Relaxed point defects in YIrRhSi2 (P4/nmm)

Each is one defect in a periodic cell, named by the atoms that it adds and removes. Nearby atoms may have rearranged, and its site needn't be the most stable one. Unless it was free, the lattice is the bulk crystal's, which may come from another functional.

One interstitial H atom (HIr4Rh4Si8Y4), relaxed in r2SCAN with the lattice free:
21
Lattice="-4.0651 -4.0609 0 0 8.1219 0 0 20.3047 -9.9431" pbc="T T T"
Ir -3.054 19.284 -9.907
Ir -1.022 21.314 -9.908
Ir -3.054 23.344 -9.907
Ir -1.022 25.375 -9.902
Si -1.022 19.287 -8.635
Si -1.022 23.341 -8.635
Y -3.069 13.192 -7.43
Y -3.039 17.253 -7.43
Si -1.022 15.22 -6.21
Si -1.022 19.286 -6.21
Rh -1.022 13.192 -4.976
Rh -3.054 7.101 -4.94
Rh -1.022 9.131 -4.934
Rh -3.054 11.162 -4.94
Si -2.993 5.07 -3.68
Si -3.115 9.131 -3.68
H -1.022 9.131 -3.236
Y -1.022 7.059 -2.424
Y -1.022 11.203 -2.424
Si -3.054 1.009 -1.24
Si -3.055 5.07 -1.24
